Relaxed surfaces of Nb4Se9I4 (P4/nmm)

Miller indices refer to the conventional cell with roughly a = 12.4 Å, c = 7.4 Å. A slab's termination, or an adsorbate's site, needn't be the most stable one. Unless it was free, the lattice is the bulk crystal's, which may come from another functional.

A (111) slab (16 I, 16 Nb and 36 Se atoms), relaxed in r2SCAN+rVV10:
68
Lattice="14.0406 0 0 4.0019 13.4582 0 0 0 27.5338" pbc="T T F"
I 2.043 1.524 7.464
Se 13.91 8.177 7.771
Se 11.802 11.002 7.771
Se 12.801 6.389 8.765
Se 9.773 10.449 8.765
Nb 11.722 8.744 9.092
I 6.476 0.563 9.629
I 2.385 6.047 9.629
Se 14.097 3.204 9.763
I 9.548 7.122 9.828
Se 7.089 12.599 9.763
Se 16.114 9.78 10.108
Se 13.967 12.658 10.108
Nb 1.872 1.396 10.254
Se 3.928 2.93 10.45
Nb 14.258 7.942 10.354
Nb 11.676 11.403 10.354
Nb 4.341 0.565 11.616
Nb 1.779 4 11.616
Se 12.167 9.075 11.597
Nb 14.261 10.637 11.735
Se 13.969 2.161 11.842
Se 6.053 12.774 11.842
I 6.51 4.856 11.921
Se 16.009 8.711 12.166
Se 12.912 12.862 12.166
I 13.633 5.899 12.309
I 9.541 11.387 12.309
Nb 4.341 3.238 13.031
I 16.446 12.267 12.969
Se 6.251 1.444 13.203
Se 3.166 5.581 13.203
Se 9.998 5.216 13.318
Se 7.849 8.097 13.318
Se 4.227 0.911 14.216
Se 2.078 3.792 14.216
Se 8.911 3.427 14.33
Se 5.824 7.564 14.33
Nb 7.734 5.769 14.5
I 13.67 10.197 14.563
I 12.482 3.107 15.226
I 6.536 11.079 15.226
Se 10.104 0.294 15.365
Se 3.162 9.601 15.365
I 5.566 4.152 15.611
Se 12.147 6.846 15.695
Se 10.024 9.692 15.695
Nb 15.855 11.827 15.798
Nb 10.296 5.007 15.918
Nb 7.734 8.442 15.918
Se 17.949 13.388 15.936
Se 8.146 6.076 17.082
Nb 11.855 1.063 17.178
Nb 4.398 11.061 17.178
Nb 10.202 7.61 17.281
Se 16.147 9.804 17.423
Se 14 12.683 17.423
I 2.524 1.882 17.706
Se 12.017 5.801 17.773
Se 8.986 9.865 17.773
I 9.687 2.959 17.902
I 5.597 8.442 17.902
Nb 0.349 0.26 18.441
Se 13.311 2.615 18.769
Se 6.3 12.014 18.769
Se 12.201 0.827 19.761
Se 4.27 11.459 19.761
I 10.028 7.48 20.071

A (001) slab (16 I, 16 Nb and 36 Se atoms), relaxed in r2SCAN+rVV10:
68
Lattice="11.8722 0 0 0 11.8722 0 0 0 27.7466" pbc="T T F"
Se 2.968 0.43 7.384
Se 0.43 2.968 7.384
Se 5.506 2.968 7.384
Se 2.968 5.506 7.384
I 6.498 6.498 8.358
I 11.311 6.498 8.358
I 6.498 11.311 8.358
I 11.311 11.311 8.358
Nb 1.462 1.462 9.255
Nb 4.475 1.462 9.255
Nb 1.462 4.475 9.255
Nb 4.475 4.475 9.255
Se 6.628 2.968 9.415
Se 11.18 2.968 9.415
Se 2.968 6.628 9.415
Se 8.904 8.904 9.418
Se 2.968 11.18 9.415
Se 8.904 0.687 10.815
Se 2.968 2.968 10.82
Se 8.904 5.249 10.815
Se 0.687 8.904 10.815
Se 5.249 8.904 10.815
Nb 7.402 7.402 10.986
Nb 10.406 7.402 10.986
Nb 7.402 10.406 10.986
Nb 10.406 10.406 10.986
I 0.561 0.561 11.875
I 5.375 0.561 11.875
I 0.561 5.375 11.875
I 5.375 5.375 11.875
Se 8.904 6.353 12.859
Se 6.353 8.904 12.859
Se 11.455 8.904 12.859
Se 8.904 11.455 12.859
Se 2.968 0.417 14.887
Se 0.417 2.968 14.887
Se 5.519 2.968 14.887
Se 2.968 5.519 14.887
I 6.497 6.497 15.871
I 11.311 6.497 15.871
I 6.497 11.311 15.871
I 11.311 11.311 15.871
Nb 1.466 1.466 16.761
Nb 4.47 1.466 16.761
Nb 1.466 4.47 16.761
Nb 4.47 4.47 16.761
Se 6.623 2.968 16.932
Se 11.186 2.968 16.932
Se 2.968 6.623 16.932
Se 8.904 8.904 16.926
Se 2.968 11.186 16.932
Se 8.904 0.692 18.332
Se 2.968 2.968 18.329
Se 8.904 5.244 18.332
Se 0.692 8.904 18.332
Se 5.244 8.904 18.332
Nb 7.398 7.398 18.491
Nb 10.411 7.398 18.491
Nb 7.398 10.411 18.491
Nb 10.411 10.411 18.491
I 0.561 0.561 19.389
I 5.375 0.561 19.389
I 0.561 5.375 19.389
I 5.375 5.375 19.389
Se 8.904 6.366 20.363
Se 6.366 8.904 20.363
Se 11.442 8.904 20.363
Se 8.904 11.442 20.363

A (112) slab (24 I, 24 Nb and 54 Se atoms), relaxed in r2SCAN+rVV10:
102
Lattice="16.7898 0 0 0 18.3871 0 0 0 28.0898" pbc="T T F"
Se 1.764 18.225 7.46
Se 15.026 18.225 7.46
I 8.395 2.047 7.847
Se 1.794 14.916 8.853
Se 14.996 14.916 8.853
Se 2.533 1.397 9.006
Se 14.257 1.397 9.006
I 4.975 16.948 9.004
I 11.815 16.948 9.004
Nb 0 0.78 9.149
Nb 2.156 17.303 9.877
Nb 14.634 17.303 9.877
Se 8.395 17.293 9.978
Se 5.861 1.915 10.218
Se 10.929 1.915 10.218
I 8.395 13.778 10.395
Nb 8.395 1.408 10.573
I 0 3.137 10.684
Nb 0 15.332 10.702
Se 6.602 10.46 10.813
Se 10.188 10.46 10.813
I 0 12.348 11.042
Se 2.589 14.973 11.032
Se 14.201 14.973 11.032
Se 0 17.868 11.362
Nb 6.252 17.969 11.417
Nb 10.538 17.969 11.417
Se 6.598 7.183 12.279
Se 10.192 7.183 12.279
Se 5.808 12.016 12.342
Se 10.981 12.016 12.342
Se 5.813 15.527 12.302
Se 10.977 15.527 12.302
Nb 8.395 16.018 12.278
I 3.423 18.345 12.264
I 13.367 18.345 12.264
Se 6.62 1.973 12.419
Se 10.169 1.973 12.419
I 3.4 9.224 12.439
I 13.39 9.224 12.439
Nb 8.395 11.538 12.385
Nb 6.264 9.588 13.257
Nb 10.526 9.588 13.257
Se 0 9.654 13.408
Se 2.589 12.596 13.632
Se 14.201 12.596 13.632
I 0 15.199 13.61
I 0 6.121 13.826
Se 6.597 17.065 13.859
Se 10.192 17.065 13.859
Nb 0 12.231 13.968
Nb 8.395 7.658 14.121
Se 1.797 2.824 14.23
Se 14.992 2.824 14.23
I 8.395 13.768 14.263
I 8.395 4.69 14.48
Se 5.806 7.293 14.458
Se 10.984 7.293 14.458
Se 8.395 10.235 14.682
Nb 2.131 10.301 14.833
Nb 14.659 10.301 14.833
Se 2.586 7.873 15.748
Se 14.203 7.873 15.748
Nb 0 8.351 15.705
I 4.995 10.665 15.651
I 11.795 10.665 15.651
Se 1.775 17.915 15.67
Se 15.015 17.915 15.67
I 4.972 1.544 15.825
I 11.817 1.544 15.825
Nb 0 3.871 15.811
Se 2.582 4.362 15.787
Se 14.208 4.362 15.787
Se 1.797 12.706 15.811
Se 14.993 12.706 15.811
Nb 2.143 1.92 16.672
Nb 14.646 1.92 16.672
Se 8.395 2.021 16.727
I 8.395 7.541 17.047
Se 5.806 4.917 17.058
Se 10.984 4.917 17.058
Se 1.793 9.429 17.276
Se 14.997 9.429 17.276
Nb 8.395 4.557 17.387
I 8.395 16.752 17.405
Nb 0 0.094 17.516
I 0 6.11 17.694
Se 2.534 17.974 17.871
Se 14.255 17.974 17.871
Se 0 2.595 18.112
Nb 6.239 2.586 18.213
Nb 10.551 2.586 18.213
Nb 8.395 0.722 18.94
Se 5.862 0.105 19.083
Se 10.928 0.105 19.083
I 3.42 2.941 19.085
I 13.369 2.941 19.085
Se 6.601 4.973 19.237
Se 10.189 4.973 19.237
I 0 17.84 20.241
Se 6.631 1.664 20.629
Se 10.159 1.664 20.629

A (101) slab (16 I, 16 Nb and 36 Se atoms), relaxed in r2SCAN+rVV10:
68
Lattice="11.8722 0 0 0 14.0406 0 0 0 31.635" pbc="T T F"
Se 2.968 2.467 7.632
Se 2.968 4.463 8.849
Se 0.449 0.303 8.85
Se 5.487 0.303 8.85
Nb 1.527 2.488 9.817
Nb 4.409 2.488 9.817
Se 2.968 12.123 10.12
Se 6.627 1.331 10.604
Se 11.182 1.331 10.604
I 0.338 4.623 11.177
I 5.598 4.623 11.177
Nb 1.432 13.921 11.238
Nb 4.504 13.921 11.238
I 6.502 11.719 11.445
I 11.306 11.719 11.445
Se 2.968 1.952 11.91
Se 2.968 12.149 12.442
Se 8.904 14.006 12.93
Se 8.904 10.139 13.639
Se 2.968 6.182 13.726
I 0.535 0.404 13.933
I 5.401 0.404 13.933
I 6.503 7.536 14.019
I 11.306 7.536 14.019
Nb 7.412 12.245 14.188
Nb 10.396 12.245 14.188
Se 2.968 8.217 14.849
Se 0.685 10.874 14.814
Se 5.251 10.874 14.814
Se 0.408 4.066 15.069
Se 5.528 4.066 15.069
Se 8.904 0.069 15.249
Nb 7.393 9.691 15.769
Nb 10.415 9.691 15.769
Nb 1.457 6.322 15.863
Nb 4.479 6.322 15.863
Se 2.968 1.904 16.383
Se 6.344 11.947 16.562
Se 11.465 11.947 16.562
Se 6.622 5.139 16.817
Se 11.186 5.139 16.817
Se 8.904 7.796 16.782
Nb 1.476 3.768 17.444
Nb 4.46 3.768 17.444
I 0.567 8.477 17.612
I 5.37 8.477 17.612
I 6.471 1.569 17.699
I 11.337 1.569 17.699
Se 8.904 9.831 17.906
Se 2.968 5.874 17.993
Se 2.968 2.008 18.703
Se 8.904 3.866 19.19
Se 8.904 0.021 19.721
I 0.566 4.295 20.187
I 5.371 4.295 20.187
Nb 7.369 2.093 20.394
Nb 10.439 2.093 20.394
I 6.273 11.393 20.451
I 11.535 11.393 20.451
Se 0.691 0.643 21.03
Se 5.245 0.643 21.03
Se 8.904 3.892 21.512
Nb 7.464 13.526 21.815
Nb 10.345 13.526 21.815
Se 6.388 1.671 22.783
Se 11.42 1.671 22.783
Se 8.904 11.548 22.779
Se 8.904 13.543 24

A (221) slab (24 I, 24 Nb and 54 Se atoms), relaxed in r2SCAN+rVV10 with the first 56 atoms held:
102
Lattice="16.7898 0 0 8.3949 17.1822 0 0 0 29.7698" pbc="T T F"
Se 6.592 5.422 11.976
Se 10.197 5.422 11.976
I 4.987 1.922 12.081
I 11.803 1.922 12.081
Se 5.81 7.587 12.291
Se 10.98 7.587 12.291
Nb 8.395 7.213 12.609
Nb 16.79 15.779 12.655
I 8.395 10.127 12.77
Se 14.205 8.795 12.968
Se 19.375 8.795 12.968
Se 14.205 15.703 13.14
Se 19.375 15.703 13.14
I 8.395 14.371 13.337
Nb 16.79 0.103 13.498
Nb 16.79 8.719 13.453
Se 10.98 16.911 13.816
Se 22.6 16.911 13.816
I 3.408 5.394 14.026
I 13.382 5.394 14.026
Se 1.803 1.894 14.132
Se 14.987 1.894 14.132
Nb 6.27 6.175 14.463
Nb 10.52 6.175 14.463
Se 16.79 6.31 14.539
Se 14.987 10.196 14.649
Se 18.592 10.196 14.649
I 16.79 13.6 14.715
I 8.395 0.257 15.055
Se 6.592 3.661 15.121
Se 10.197 3.661 15.121
Se 8.395 7.546 15.231
Nb 14.665 7.681 15.307
Nb 18.915 7.681 15.307
Se 6.592 11.963 15.638
Se 10.197 11.963 15.638
I 4.987 8.462 15.744
I 11.803 8.462 15.744
Se 10.98 14.128 15.954
Se 22.6 14.128 15.954
Nb 8.395 5.137 16.317
Nb 8.395 13.753 16.272
I 8.395 16.668 16.433
Se 14.205 15.335 16.63
Se 19.375 15.335 16.63
Se 5.81 5.062 16.802
Se 10.98 5.062 16.802
I 16.79 3.729 17
Nb 16.79 15.26 17.115
Nb 16.79 6.643 17.161
Se 14.205 6.269 17.478
Se 19.375 6.269 17.478
I 13.382 11.935 17.688
I 20.198 11.935 17.688
Se 14.987 8.434 17.794
Se 18.592 8.434 17.794
I 16.79 0.962 7.318
Se 15.024 16.102 8.323
Se 18.555 16.102 8.323
Se 5.862 1.098 8.604
Se 10.927 1.098 8.604
I 8.395 3.499 8.912
Nb 8.395 0.692 9.092
Se 2.533 2.302 9.284
Se 14.256 2.302 9.284
Nb 16.79 2.103 9.871
I 11.811 16.048 10.33
I 21.769 16.048 10.33
Nb 14.634 16.837 10.804
Nb 18.946 16.837 10.804
I 16.79 7.499 10.938
Se 8.395 16.925 10.893
Se 15.019 3.664 11.014
Se 18.56 3.664 11.014
Se 14.99 14.32 11.448
Se 18.59 14.32 11.448
Se 8.395 1.007 11.639
Nb 2.143 1.145 11.64
Nb 14.647 1.145 11.64
Nb 6.252 12.711 18.129
Nb 10.538 12.711 18.129
Se 16.79 12.849 18.131
Se 14.989 16.719 18.322
Se 18.59 16.719 18.322
I 8.395 6.36 18.83
Se 6.624 10.191 18.755
Se 10.166 10.191 18.755
Se 8.395 14.113 18.877
Nb 14.634 14.201 18.966
Nb 18.946 14.201 18.966
I 11.811 14.989 19.44
I 21.769 14.989 19.44
Nb 8.395 11.752 19.899
Se 5.861 11.553 20.485
Se 10.929 11.553 20.485
Nb 16.79 13.164 20.678
I 16.79 10.357 20.857
Se 14.257 12.759 21.165
Se 19.322 12.759 21.165
Se 15.024 14.937 21.447
Se 18.555 14.937 21.447
I 8.395 12.891 22.453

A (102) slab (24 I, 24 Nb and 54 Se atoms), relaxed in r2SCAN+rVV10:
102
Lattice="11.8722 0 0 0 24.8995 0 0 0 30.4669" pbc="T T F"
Se 2.968 1.27 7.74
Se 0.44 23.777 8.356
Se 5.496 23.777 8.356
Se 2.968 21.305 8.985
Se 2.968 2.886 9.429
Nb 1.529 0.728 9.857
Nb 4.407 0.728 9.857
I 6.504 20.559 10.156
I 11.305 20.559 10.156
Se 6.626 24.306 10.325
Se 11.182 24.306 10.325
Nb 1.432 22.738 10.544
Nb 4.504 22.738 10.544
Se 2.968 14.565 10.917
Se 2.968 20.709 11.23
I 6.503 15.805 11.546
I 11.305 15.805 11.546
I 0.344 2.441 11.724
I 5.592 2.441 11.724
Se 0.439 12.133 11.692
Se 5.497 12.133 11.692
Se 2.968 24.559 11.738
Se 8.904 18.439 11.854
Se 8.904 22.36 12.201
Se 2.968 9.714 12.494
Se 2.968 16.248 12.515
Nb 7.412 20.327 12.94
Nb 10.397 20.327 12.94
Nb 1.462 14.147 13.015
Nb 4.474 14.147 13.015
Se 0.687 18.839 13.175
Se 5.249 18.839 13.175
I 0.534 22.521 13.281
I 5.402 22.521 13.281
Se 6.628 12.762 13.618
Se 11.18 12.762 13.618
I 6.499 9.084 13.734
I 11.309 9.084 13.734
Nb 7.392 17.445 13.79
Nb 10.416 17.445 13.79
Nb 1.462 11.284 13.947
Nb 4.474 11.284 13.947
Se 8.904 15.352 14.279
Se 8.904 21.836 14.463
Se 2.968 3.32 14.573
Se 2.968 9.289 14.775
Se 2.968 13.198 14.964
Se 6.338 19.412 15.147
Se 11.47 19.412 15.147
I 6.499 4.559 15.212
I 11.309 4.559 15.212
I 0.563 15.788 15.25
I 5.373 15.788 15.25
Se 0.402 0.936 15.319
Se 5.534 0.936 15.319
Se 8.904 7.151 15.494
Se 8.904 11.061 15.681
Se 8.904 17.027 15.89
Se 2.968 23.412 16.007
Se 2.968 4.997 16.182
Nb 7.398 9.066 16.51
Nb 10.41 9.066 16.51
Nb 1.456 2.905 16.674
Nb 4.48 2.905 16.674
I 0.563 11.266 16.722
I 5.373 11.266 16.722
Se 0.692 7.589 16.838
Se 5.244 7.589 16.838
I 6.469 22.728 17.187
I 11.34 22.728 17.187
Se 6.623 1.512 17.29
Se 11.185 1.512 17.29
Nb 7.399 6.204 17.445
Nb 10.41 6.204 17.445
Nb 1.476 0.024 17.528
Nb 4.461 0.024 17.528
Se 8.904 4.104 17.947
Se 8.904 10.637 17.962
Se 2.968 22.891 18.269
Se 2.968 1.913 18.611
I 6.279 17.914 18.741
I 11.53 17.914 18.741
Se 8.904 20.693 18.729
Se 6.374 8.219 18.764
Se 11.434 8.219 18.764
I 0.567 4.548 18.916
I 5.369 4.548 18.916
Se 8.904 24.542 19.236
Se 8.904 5.789 19.543
Nb 7.368 22.514 19.924
Nb 10.44 22.514 19.924
Se 0.69 20.946 20.146
Se 5.246 20.946 20.146
I 0.567 24.694 20.311
I 5.369 24.694 20.311
Nb 7.465 19.624 20.61
Nb 10.344 19.624 20.61
Se 8.904 17.465 21.033
Se 8.904 23.948 21.482
Se 6.38 21.475 22.113
Se 11.429 21.475 22.113
Se 8.904 19.077 22.726
